Relaxed structures from a DFT study of Zn on Ir's site at the coherent twin boundary on (111) in Ir (Fm-3m)

They can include metastable forms and reference structures, such as a clean host or a free molecule. Learned potentials proposed many of the starting structures, and made any amorphous part.

A guest at one site (Ir191Zn), relaxed in r2SCAN:
192
Lattice="8.1569 -4.7094 0 0 9.4187 0 0 0 35.5277" pbc="T T T"
Ir 4.078 -2.355 -0.002
Ir 6.797 -2.354 -0.002
Ir 2.719 0.001 -0.001
Ir 5.439 -0.001 0
Ir 1.36 2.354 -0.001
Ir 4.078 2.354 -0.001
Ir 6.798 2.355 -0.002
Ir -0.001 4.709 -0.002
Ir 2.719 4.711 0
Ir 5.438 4.709 -0.002
Ir 8.155 4.709 0
Ir 1.36 7.063 -0.002
Ir 5.438 -3.14 2.217
Ir 1.359 -0.784 2.216
Ir 4.079 -0.784 2.216
Ir 6.801 -0.787 2.228
Ir 0.001 1.569 2.216
Ir 2.719 1.57 2.224
Ir 5.437 1.569 2.216
Ir 1.36 3.924 2.216
Ir 4.077 3.924 2.216
Ir 6.793 3.922 2.228
Ir 0 6.279 2.217
Ir 2.719 6.284 2.228
Ir 6.8 -3.92 4.444
Ir 5.433 -1.57 4.444
Ir 8.152 -1.567 4.436
Ir 1.361 0.786 4.445
Ir 4.077 0.786 4.445
Ir 6.795 0.789 4.444
Ir 2.719 3.138 4.445
Ir 5.443 3.142 4.436
Ir 1.357 5.49 4.444
Ir 4.081 5.49 4.444
Ir 0.005 7.849 4.444
Ir 2.719 7.843 4.436
Ir 6.8 -2.352 6.653
Ir 0.01 0.006 6.658
Ir 2.719 0 6.655
Ir 5.428 0.006 6.658
Ir 8.156 -0.003 6.653
Ir 1.359 2.355 6.655
Ir 4.079 2.355 6.655
Ir 6.795 2.357 6.653
Ir 2.719 4.698 6.658
Ir 5.439 4.706 6.653
Ir 1.363 7.065 6.653
Ir 4.075 7.065 6.653
Ir 5.438 -3.14 8.878
Ir 8.152 -3.147 8.878
Ir 4.087 -0.786 8.878
Ir 6.797 -0.785 8.878
Zn 2.719 1.57 8.878
Ir 5.443 1.562 8.878
Ir 1.363 3.933 8.878
Ir 4.074 3.933 8.878
Ir 6.797 3.924 8.878
Ir 0 6.279 8.878
Ir 2.719 6.279 8.878
Ir 1.35 8.633 8.878
Ir 6.8 -2.352 11.104
Ir 0.01 0.006 11.099
Ir 2.719 0 11.102
Ir 5.428 0.006 11.099
Ir 8.156 -0.003 11.104
Ir 1.359 2.355 11.102
Ir 4.079 2.355 11.102
Ir 6.795 2.357 11.104
Ir 2.719 4.698 11.099
Ir 5.439 4.706 11.104
Ir 1.363 7.065 11.104
Ir 4.075 7.065 11.104
Ir 6.8 -3.92 13.313
Ir 5.433 -1.57 13.313
Ir 8.152 -1.567 13.321
Ir 1.361 0.786 13.311
Ir 4.077 0.786 13.311
Ir 6.795 0.789 13.313
Ir 2.719 3.138 13.311
Ir 5.443 3.142 13.321
Ir 1.357 5.49 13.313
Ir 4.081 5.49 13.313
Ir 0.005 7.849 13.313
Ir 2.719 7.843 13.321
Ir 5.438 -3.14 15.54
Ir 1.359 -0.784 15.541
Ir 4.079 -0.784 15.541
Ir 6.801 -0.787 15.529
Ir 0.001 1.569 15.541
Ir 2.719 1.57 15.533
Ir 5.437 1.569 15.541
Ir 1.36 3.924 15.541
Ir 4.077 3.924 15.541
Ir 6.793 3.922 15.529
Ir 0 6.279 15.54
Ir 2.719 6.284 15.529
Ir 4.078 -2.355 17.759
Ir 6.797 -2.354 17.759
Ir 2.719 0.001 17.758
Ir 5.439 -0.001 17.757
Ir 1.36 2.354 17.758
Ir 4.078 2.354 17.758
Ir 6.798 2.355 17.759
Ir -0.001 4.709 17.759
Ir 2.719 4.711 17.757
Ir 5.438 4.709 17.759
Ir 8.155 4.709 17.757
Ir 1.36 7.063 17.759
Ir 6.797 -3.924 19.978
Ir 2.719 -1.569 19.979
Ir 5.438 -1.57 19.978
Ir 1.361 0.786 19.981
Ir 4.077 0.786 19.981
Ir 6.798 0.785 19.978
Ir 0 3.139 19.979
Ir 2.719 3.138 19.981
Ir 5.438 3.139 19.979
Ir 1.359 5.494 19.978
Ir 4.079 5.494 19.978
Ir 0 7.849 19.978
Ir 5.438 -3.14 22.203
Ir 1.359 -0.785 22.203
Ir 4.079 -0.785 22.203
Ir 6.797 -0.785 22.201
Ir 0 1.57 22.203
Ir 2.719 1.57 22.203
Ir 5.438 1.57 22.203
Ir 1.359 3.925 22.203
Ir 4.079 3.925 22.203
Ir 6.798 3.925 22.201
Ir 0 6.279 22.203
Ir 2.719 6.279 22.201
Ir 4.078 -2.355 24.412
Ir 6.797 -2.354 24.412
Ir 2.719 0 24.412
Ir 5.439 0 24.413
Ir 1.36 2.354 24.412
Ir 4.078 2.354 24.412
Ir 6.797 2.355 24.412
Ir 0 4.709 24.412
Ir 2.719 4.71 24.413
Ir 5.438 4.709 24.412
Ir 8.156 4.709 24.413
Ir 1.36 7.064 24.412
Ir 6.797 -3.924 26.642
Ir 2.719 -1.57 26.642
Ir 5.438 -1.57 26.642
Ir 1.36 0.785 26.642
Ir 4.078 0.785 26.642
Ir 6.798 0.785 26.642
Ir 0 3.139 26.642
Ir 2.719 3.139 26.642
Ir 5.438 3.139 26.642
Ir 1.359 5.494 26.642
Ir 4.079 5.494 26.642
Ir 0 7.849 26.642
Ir 4.078 -2.355 28.872
Ir 6.797 -2.354 28.872
Ir 2.719 0 28.873
Ir 5.439 0 28.872
Ir 1.36 2.354 28.873
Ir 4.078 2.354 28.873
Ir 6.797 2.355 28.872
Ir 0 4.709 28.872
Ir 2.719 4.71 28.872
Ir 5.438 4.709 28.872
Ir 8.156 4.709 28.872
Ir 1.36 7.064 28.872
Ir 5.438 -3.14 31.081
Ir 1.359 -0.785 31.081
Ir 4.079 -0.785 31.081
Ir 6.797 -0.785 31.084
Ir 0 1.57 31.081
Ir 2.719 1.57 31.081
Ir 5.438 1.57 31.081
Ir 1.359 3.925 31.081
Ir 4.079 3.925 31.081
Ir 6.798 3.925 31.084
Ir 0 6.279 31.081
Ir 2.719 6.279 31.084
Ir 6.797 -3.924 33.307
Ir 2.719 -1.569 33.306
Ir 5.438 -1.57 33.307
Ir 1.361 0.786 33.304
Ir 4.077 0.786 33.304
Ir 6.798 0.785 33.307
Ir 0 3.139 33.306
Ir 2.719 3.138 33.304
Ir 5.438 3.139 33.306
Ir 1.359 5.494 33.307
Ir 4.079 5.494 33.307
Ir 0 7.849 33.307

A guest at one site (Ir191Zn), relaxed in r2SCAN:
192
Lattice="8.1569 -4.7094 0 0 9.4187 0 0 0 35.5277" pbc="T T T"
Ir 4.083 -2.357 0.008
Ir 0 0 0
Ir 5.438 0 -0.003
Ir 4.074 2.352 0.008
Ir 0 4.714 0.008
Ir 2.719 4.709 -0.003
Ir 5.436 -3.139 2.213
Ir 1.358 -0.784 2.217
Ir 4.075 -0.781 2.22
Ir 6.796 -0.79 2.22
Ir 0 1.568 2.217
Ir 2.72 1.571 2.213
Ir 5.443 1.571 2.22
Ir 1.361 3.92 2.22
Ir 4.082 3.928 2.22
Ir 6.799 3.925 2.217
Ir 0 6.277 2.213
Ir 2.714 6.28 2.22
Ir 6.793 -3.922 4.431
Ir 5.435 -1.571 4.443
Ir 1.364 0.787 4.431
Ir 4.079 0.788 4.443
Ir 6.8 0.783 4.443
Ir 2.722 3.138 4.443
Ir 1.357 5.493 4.443
Ir 4.078 5.498 4.443
Ir 0 7.844 4.431
Ir 2.71 -1.565 4.451
Ir 0 3.13 4.451
Ir 5.446 3.144 4.451
Ir 5.438 0 6.648
Ir 2.719 4.709 6.648
Ir 4.079 -2.355 6.652
Ir 6.801 -2.361 6.651
Zn 0 0 6.655
Ir 2.712 0 6.651
Ir 1.356 2.348 6.651
Ir 4.078 2.355 6.652
Ir 6.801 2.361 6.651
Ir 0 4.71 6.652
Ir 5.445 4.71 6.651
Ir 1.356 7.07 6.651
Ir 5.445 -3.144 8.87
Ir 1.363 -0.787 8.883
Ir 4.077 -0.786 8.877
Ir 6.799 -0.785 8.877
Ir 0 1.573 8.883
Ir 2.712 1.566 8.87
Ir 5.437 1.572 8.877
Ir 1.358 3.924 8.877
Ir 4.08 3.923 8.877
Ir 6.794 3.923 8.883
Ir 0 6.287 8.87
Ir 2.72 6.281 8.877
Ir 4.079 -2.355 11.109
Ir 6.795 -2.355 11.107
Ir 0 0 11.083
Ir 2.72 0.002 11.107
Ir 5.438 0 11.106
Ir 1.362 2.355 11.107
Ir 4.078 2.354 11.109
Ir 6.798 2.353 11.107
Ir 0 4.71 11.109
Ir 2.719 4.709 11.106
Ir 5.437 4.711 11.107
Ir 1.359 7.062 11.107
Ir 6.799 -3.925 13.314
Ir 2.719 -1.57 13.317
Ir 5.439 -1.571 13.314
Ir 1.358 0.784 13.314
Ir 4.077 0.785 13.314
Ir 6.798 0.786 13.314
Ir 0 3.139 13.317
Ir 2.718 3.139 13.314
Ir 5.438 3.14 13.317
Ir 1.359 5.495 13.314
Ir 4.08 5.494 13.314
Ir 0 7.851 13.314
Ir 5.438 -3.139 15.539
Ir 1.359 -0.785 15.539
Ir 4.079 -0.784 15.539
Ir 6.797 -0.785 15.539
Ir 0 1.57 15.539
Ir 2.719 1.57 15.539
Ir 5.438 1.569 15.539
Ir 1.36 3.925 15.539
Ir 4.078 3.925 15.539
Ir 6.798 3.925 15.539
Ir 0 6.279 15.539
Ir 2.719 6.279 15.539
Ir 4.079 -2.355 17.758
Ir 6.798 -2.355 17.76
Ir 0 0 17.76
Ir 2.719 0 17.76
Ir 5.438 0 17.758
Ir 1.359 2.354 17.76
Ir 4.078 2.354 17.758
Ir 6.797 2.355 17.76
Ir 0 4.71 17.758
Ir 2.719 4.709 17.758
Ir 5.438 4.709 17.76
Ir 1.359 7.064 17.76
Ir 6.797 -3.924 19.98
Ir 2.719 -1.57 19.98
Ir 5.438 -1.569 19.98
Ir 1.36 0.785 19.98
Ir 4.079 0.785 19.98
Ir 6.797 0.785 19.98
Ir 0 3.14 19.98
Ir 2.719 3.14 19.98
Ir 5.438 3.14 19.98
Ir 1.36 5.494 19.98
Ir 4.078 5.494 19.98
Ir 0 7.849 19.98
Ir 5.438 -3.14 22.203
Ir 1.359 -0.785 22.204
Ir 4.079 -0.785 22.203
Ir 6.797 -0.785 22.203
Ir 0 1.57 22.204
Ir 2.719 1.57 22.203
Ir 5.438 1.57 22.203
Ir 1.359 3.925 22.203
Ir 4.078 3.924 22.203
Ir 6.798 3.925 22.204
Ir 0 6.279 22.203
Ir 2.719 6.279 22.203
Ir 4.078 -2.355 24.413
Ir 6.797 -2.355 24.413
Ir 0 0 24.412
Ir 2.719 0 24.413
Ir 5.438 0 24.413
Ir 1.36 2.355 24.413
Ir 4.078 2.355 24.413
Ir 6.797 2.355 24.413
Ir 0 4.709 24.413
Ir 2.719 4.709 24.413
Ir 5.438 4.709 24.413
Ir 1.36 7.064 24.413
Ir 6.798 -3.925 26.643
Ir 2.719 -1.57 26.642
Ir 5.438 -1.57 26.643
Ir 1.359 0.785 26.643
Ir 4.078 0.785 26.643
Ir 6.797 0.785 26.643
Ir 0 3.14 26.642
Ir 2.719 3.14 26.643
Ir 5.438 3.14 26.642
Ir 1.36 5.495 26.643
Ir 4.079 5.494 26.643
Ir 0 7.849 26.643
Ir 4.078 -2.354 28.874
Ir 6.797 -2.354 28.872
Ir 0 0 28.873
Ir 2.72 0 28.872
Ir 5.438 0 28.872
Ir 1.36 2.355 28.872
Ir 4.079 2.355 28.874
Ir 6.797 2.354 28.872
Ir 0 4.709 28.874
Ir 2.719 4.709 28.872
Ir 5.437 4.709 28.872
Ir 1.36 7.064 28.872
Ir 5.438 -3.14 31.082
Ir 1.359 -0.784 31.079
Ir 4.079 -0.785 31.083
Ir 6.797 -0.785 31.083
Ir 0 1.569 31.079
Ir 2.719 1.57 31.082
Ir 5.438 1.57 31.083
Ir 1.36 3.924 31.083
Ir 4.078 3.925 31.083
Ir 6.798 3.925 31.079
Ir 0 6.279 31.082
Ir 2.719 6.279 31.083
Ir 6.798 -3.925 33.305
Ir 2.719 -1.57 33.306
Ir 5.437 -1.57 33.305
Ir 1.359 0.785 33.305
Ir 4.079 0.785 33.305
Ir 6.798 0.784 33.305
Ir 0 3.14 33.306
Ir 2.72 3.14 33.305
Ir 5.438 3.139 33.306
Ir 1.359 5.494 33.305
Ir 4.078 5.495 33.305
Ir 0 7.849 33.305
Ir 6.798 -2.353 35.522
Ir 2.72 -0.001 35.522
Ir 1.359 2.356 35.522
Ir 6.796 2.354 35.522
Ir 5.437 4.708 35.522
Ir 1.361 7.064 35.522

A guest at one site (Ir191Zn), relaxed in r2SCAN:
192
Lattice="8.1569 -4.7094 0 0 9.4187 0 0 0 35.5277" pbc="T T T"
Ir 5.435 0.004 0
Ir 8.155 -0.004 0
Ir 6.802 2.355 0
Ir 2.721 4.705 0
Ir 5.441 4.713 0
Ir 4.074 7.065 0
Ir 5.439 -3.136 2.22
Ir 8.154 -3.138 2.209
Ir 4.07 -0.78 2.225
Ir 6.794 -0.787 2.22
Ir 2.722 1.571 2.209
Ir 5.437 1.574 2.22
Ir 1.359 3.915 2.225
Ir 4.081 3.922 2.22
Ir 6.805 3.929 2.225
Ir 0.004 6.278 2.22
Ir 2.715 6.278 2.22
Ir 1.359 8.631 2.209
Ir 6.801 -3.924 4.44
Ir 2.717 -1.567 4.44
Ir 5.437 -1.569 4.441
Zn 1.359 0.785 4.43
Ir 4.075 0.785 4.44
Ir 6.797 0.785 4.441
Ir 0.001 3.136 4.44
Ir 2.717 3.136 4.44
Ir 5.439 3.14 4.441
Ir 1.359 5.493 4.441
Ir 4.078 5.494 4.441
Ir 0.002 7.852 4.44
Ir 4.081 -2.352 6.646
Ir 6.806 -2.359 6.639
Ir 5.437 -0.004 6.646
Ir 4.07 2.35 6.639
Ir 6.795 2.357 6.646
Ir 0.004 4.71 6.646
Ir 2.715 4.71 6.646
Ir 5.439 4.706 6.646
Ir 1.359 7.073 6.639
Ir 0.003 0.002 6.655
Ir 2.716 0.002 6.655
Ir 1.359 2.351 6.655
Ir 8.155 -3.139 8.881
Ir 4.075 -0.783 8.884
Ir 6.802 -0.785 8.875
Ir 2.721 1.571 8.881
Ir 5.436 1.566 8.875
Ir 8.155 1.574 8.875
Ir 1.359 3.92 8.884
Ir 4.074 3.924 8.875
Ir 6.801 3.926 8.884
Ir 2.721 6.283 8.875
Ir 5.44 6.276 8.875
Ir 1.359 8.632 8.881
Ir 4.08 -2.353 11.105
Ir 6.797 -2.355 11.107
Ir 0 0 11.109
Ir 2.719 0 11.109
Ir 5.438 -0.002 11.105
Ir 1.359 2.355 11.109
Ir 4.079 2.355 11.107
Ir 6.795 2.356 11.105
Ir 0.002 4.71 11.105
Ir 2.717 4.71 11.105
Ir 5.438 4.707 11.105
Ir 1.359 7.064 11.107
Ir 6.797 -3.924 13.316
Ir 2.719 -1.57 13.316
Ir 5.438 -1.57 13.315
Ir 1.359 0.785 13.317
Ir 4.079 0.785 13.316
Ir 6.797 0.785 13.313
Ir 0 3.14 13.316
Ir 2.719 3.14 13.316
Ir 5.438 3.14 13.315
Ir 1.359 5.494 13.315
Ir 4.078 5.494 13.313
Ir 0 7.848 13.316
Ir 5.438 -3.139 15.539
Ir 1.359 -0.785 15.539
Ir 4.079 -0.785 15.54
Ir 6.797 -0.785 15.539
Ir 0 1.57 15.539
Ir 2.719 1.57 15.539
Ir 5.437 1.57 15.539
Ir 1.359 3.925 15.54
Ir 4.078 3.924 15.539
Ir 6.797 3.924 15.54
Ir 0 6.279 15.539
Ir 2.719 6.279 15.539
Ir 4.078 -2.355 17.76
Ir 6.797 -2.355 17.76
Ir 0 0 17.76
Ir 2.719 0 17.76
Ir 5.438 0 17.76
Ir 1.359 2.355 17.76
Ir 4.079 2.355 17.76
Ir 6.797 2.354 17.76
Ir 0 4.71 17.76
Ir 2.719 4.709 17.76
Ir 5.438 4.709 17.76
Ir 1.359 7.064 17.76
Ir 6.797 -3.924 19.98
Ir 2.719 -1.57 19.98
Ir 5.438 -1.57 19.981
Ir 1.359 0.785 19.981
Ir 4.078 0.785 19.98
Ir 6.797 0.785 19.98
Ir 0 3.139 19.98
Ir 2.719 3.139 19.98
Ir 5.438 3.14 19.981
Ir 1.359 5.494 19.981
Ir 4.078 5.494 19.98
Ir 0 7.849 19.98
Ir 5.438 -3.14 22.204
Ir 1.359 -0.785 22.204
Ir 4.079 -0.785 22.204
Ir 6.797 -0.785 22.204
Ir 0 1.57 22.204
Ir 2.719 1.57 22.204
Ir 5.438 1.57 22.204
Ir 1.359 3.925 22.204
Ir 4.079 3.924 22.204
Ir 6.797 3.924 22.204
Ir 0 6.279 22.204
Ir 2.719 6.279 22.204
Ir 4.078 -2.355 24.413
Ir 6.797 -2.354 24.413
Ir 0 0 24.413
Ir 2.719 0 24.413
Ir 5.438 0 24.413
Ir 1.359 2.355 24.413
Ir 4.079 2.355 24.413
Ir 6.797 2.355 24.413
Ir 0 4.709 24.413
Ir 2.719 4.709 24.413
Ir 5.438 4.709 24.413
Ir 1.359 7.064 24.413
Ir 6.797 -3.924 26.642
Ir 2.719 -1.57 26.642
Ir 5.437 -1.569 26.645
Ir 1.359 0.785 26.643
Ir 4.079 0.785 26.642
Ir 6.797 0.785 26.642
Ir 0 3.14 26.642
Ir 2.719 3.14 26.642
Ir 5.438 3.14 26.645
Ir 1.359 5.494 26.645
Ir 4.078 5.494 26.642
Ir 0 7.849 26.642
Ir 4.079 -2.355 28.874
Ir 6.798 -2.355 28.873
Ir 0.001 0 28.87
Ir 2.718 0 28.87
Ir 5.438 0 28.874
Ir 1.359 2.354 28.87
Ir 4.078 2.355 28.873
Ir 6.797 2.355 28.874
Ir 0 4.71 28.874
Ir 2.719 4.71 28.874
Ir 5.438 4.709 28.874
Ir 1.359 7.064 28.873
Ir 5.438 -3.139 31.082
Ir 1.359 -0.785 31.081
Ir 4.079 -0.785 31.082
Ir 6.797 -0.785 31.082
Ir 0 1.57 31.081
Ir 2.719 1.57 31.081
Ir 5.438 1.57 31.082
Ir 1.359 3.925 31.082
Ir 4.079 3.924 31.082
Ir 6.797 3.924 31.082
Ir 0 6.279 31.082
Ir 2.719 6.279 31.082
Ir 2.72 -1.57 33.301
Ir 5.442 -1.572 33.314
Ir 1.359 0.785 33.307
Ir 4.079 0.784 33.301
Ir 6.797 0.785 33.305
Ir 0 3.14 33.301
Ir 2.719 3.14 33.301
Ir 5.434 3.137 33.314
Ir 8.156 3.14 33.301
Ir 1.359 5.499 33.314
Ir 4.078 5.494 33.305
Ir 6.797 5.494 33.301
Ir 6.795 -2.354 35.52
Ir 0.001 0.001 35.524
Ir 2.718 0.001 35.524
Ir 1.359 2.353 35.524
Ir 4.08 2.356 35.52
Ir 1.359 7.062 35.52

A guest at one site (Ir191Zn), relaxed in r2SCAN:
192
Lattice="8.1569 -4.7094 0 0 9.4187 0 0 0 35.5277" pbc="T T T"
Ir 6.798 -2.351 -0.001
Ir 0.009 0.005 0.006
Ir 5.429 0.005 0.006
Ir 8.154 -0.002 -0.001
Ir 6.797 2.358 -0.001
Ir 2.719 4.7 0.006
Ir 5.441 4.707 -0.001
Ir 1.363 7.063 -0.001
Ir 4.075 7.063 -0.001
Ir 5.438 -3.14 2.217
Ir 1.361 -0.782 2.216
Ir 4.077 -0.782 2.216
Ir 6.798 -0.785 2.217
Ir 0.003 1.569 2.216
Zn 2.719 1.57 2.218
Ir 5.435 1.569 2.216
Ir 1.361 3.922 2.216
Ir 4.077 3.922 2.216
Ir 6.797 3.924 2.217
Ir 0 6.279 2.217
Ir 2.719 6.279 2.217
Ir 2.719 -1.56 4.431
Ir 5.441 -1.567 4.438
Ir 1.356 0.783 4.447
Ir 4.082 0.783 4.447
Ir 6.796 0.781 4.438
Ir 0.008 3.135 4.431
Ir 2.719 3.144 4.447
Ir 5.43 3.135 4.431
Ir 8.154 3.142 4.438
Ir 1.363 5.495 4.438
Ir 4.075 5.495 4.438
Ir 6.798 5.49 4.438
Ir 4.08 -2.35 6.646
Ir 6.8 -2.359 6.646
Ir 2.719 0.002 6.648
Ir 1.361 2.354 6.648
Ir 4.076 2.354 6.648
Ir 6.794 2.351 6.646
Ir 0.005 4.709 6.646
Ir 5.433 4.709 6.646
Ir 1.358 7.069 6.646
Ir 5.442 -0.002 6.653
Ir 2.719 4.714 6.653
Ir 8.153 4.707 6.653
Ir 5.438 -3.14 8.878
Ir 1.36 -0.785 8.881
Ir 4.078 -0.785 8.881
Ir 6.793 -0.782 8.868
Ir 0 1.57 8.881
Ir 2.719 1.57 8.874
Ir 5.438 1.57 8.881
Ir 1.359 3.924 8.881
Ir 4.079 3.924 8.881
Ir 6.802 3.927 8.868
Ir 0 6.279 8.878
Ir 2.719 6.274 8.868
Ir 6.796 -2.353 11.106
Ir 0 0 11.108
Ir 2.719 0 11.107
Ir 5.438 0 11.108
Ir 8.155 0 11.106
Ir 1.359 2.355 11.107
Ir 4.079 2.355 11.107
Ir 6.798 2.356 11.106
Ir 2.719 4.709 11.108
Ir 5.44 4.709 11.106
Ir 1.36 7.062 11.106
Ir 4.077 7.062 11.106
Ir 6.797 -3.925 13.316
Ir 2.719 -1.57 13.315
Ir 5.438 -1.57 13.316
Ir 1.359 0.785 13.317
Ir 4.079 0.785 13.317
Ir 6.798 0.785 13.316
Ir 0 3.14 13.315
Ir 2.719 3.14 13.317
Ir 5.438 3.14 13.315
Ir 1.359 5.495 13.316
Ir 4.078 5.495 13.316
Ir 0 7.849 13.316
Ir 5.438 -3.14 15.541
Ir 1.36 -0.785 15.54
Ir 4.078 -0.785 15.54
Ir 6.797 -0.785 15.538
Ir 0 1.57 15.54
Ir 2.719 1.57 15.539
Ir 5.438 1.57 15.54
Ir 1.359 3.924 15.54
Ir 4.079 3.924 15.54
Ir 6.798 3.925 15.538
Ir 0 6.279 15.541
Ir 2.719 6.279 15.538
Ir 4.078 -2.355 17.76
Ir 6.798 -2.355 17.76
Ir 0 0 17.76
Ir 2.719 0 17.76
Ir 5.438 0 17.76
Ir 1.36 2.355 17.76
Ir 4.078 2.355 17.76
Ir 6.797 2.355 17.76
Ir 0 4.709 17.76
Ir 2.719 4.71 17.76
Ir 5.438 4.709 17.76
Ir 1.36 7.064 17.76
Ir 6.797 -3.925 19.981
Ir 2.719 -1.57 19.981
Ir 5.438 -1.57 19.981
Ir 1.359 0.785 19.98
Ir 4.079 0.785 19.98
Ir 6.797 0.784 19.981
Ir 0 3.14 19.981
Ir 2.719 3.14 19.98
Ir 5.438 3.14 19.981
Ir 1.36 5.495 19.981
Ir 4.078 5.495 19.981
Ir 0 7.849 19.981
Ir 5.438 -3.14 22.204
Ir 1.36 -0.785 22.204
Ir 4.078 -0.785 22.204
Ir 6.797 -0.785 22.204
Ir 0 1.57 22.204
Ir 2.719 1.57 22.203
Ir 5.438 1.57 22.204
Ir 1.359 3.924 22.204
Ir 4.079 3.924 22.204
Ir 6.797 3.925 22.204
Ir 0 6.279 22.204
Ir 2.719 6.279 22.204
Ir 4.079 -2.355 24.413
Ir 6.797 -2.355 24.413
Ir 0 0 24.413
Ir 2.719 0 24.413
Ir 5.438 0 24.413
Ir 1.36 2.355 24.413
Ir 4.078 2.355 24.413
Ir 6.798 2.355 24.413
Ir 0 4.71 24.413
Ir 2.719 4.71 24.413
Ir 5.438 4.71 24.413
Ir 1.359 7.064 24.413
Ir 6.797 -3.924 26.644
Ir 2.719 -1.569 26.644
Ir 5.438 -1.57 26.644
Ir 1.36 0.785 26.64
Ir 4.078 0.785 26.64
Ir 6.797 0.785 26.644
Ir 0.001 3.139 26.644
Ir 2.719 3.139 26.64
Ir 5.437 3.139 26.644
Ir 1.359 5.494 26.644
Ir 4.079 5.494 26.644
Ir 0 7.849 26.644
Ir 4.078 -2.355 28.873
Ir 6.797 -2.354 28.873
Ir 2.719 0.001 28.873
Ir 5.439 -0.001 28.874
Ir 1.36 2.354 28.873
Ir 4.078 2.354 28.873
Ir 6.798 2.355 28.873
Ir -0.001 4.709 28.873
Ir 2.719 4.711 28.874
Ir 5.438 4.709 28.873
Ir 8.156 4.709 28.874
Ir 1.36 7.064 28.873
Ir 5.438 -3.14 31.081
Ir 1.358 -0.785 31.078
Ir 4.079 -0.785 31.078
Ir 6.802 -0.787 31.091
Ir 0 1.569 31.078
Ir 2.719 1.57 31.084
Ir 5.438 1.569 31.078
Ir 1.36 3.925 31.078
Ir 4.078 3.925 31.078
Ir 6.793 3.922 31.091
Ir 0 6.279 31.081
Ir 2.719 6.284 31.091
Ir 6.801 -3.92 33.307
Ir 5.433 -1.569 33.307
Ir 8.155 -1.569 33.3
Ir 1.361 0.786 33.304
Ir 4.077 0.786 33.304
Ir 6.794 0.789 33.307
Ir 2.719 3.138 33.304
Ir 5.439 3.14 33.3
Ir 1.357 5.489 33.307
Ir 4.08 5.489 33.307
Ir 0.005 7.85 33.307
Ir 2.719 7.847 33.3
Ir 2.719 -0.002 35.517
Ir 1.357 2.356 35.517
Ir 4.08 2.356 35.517
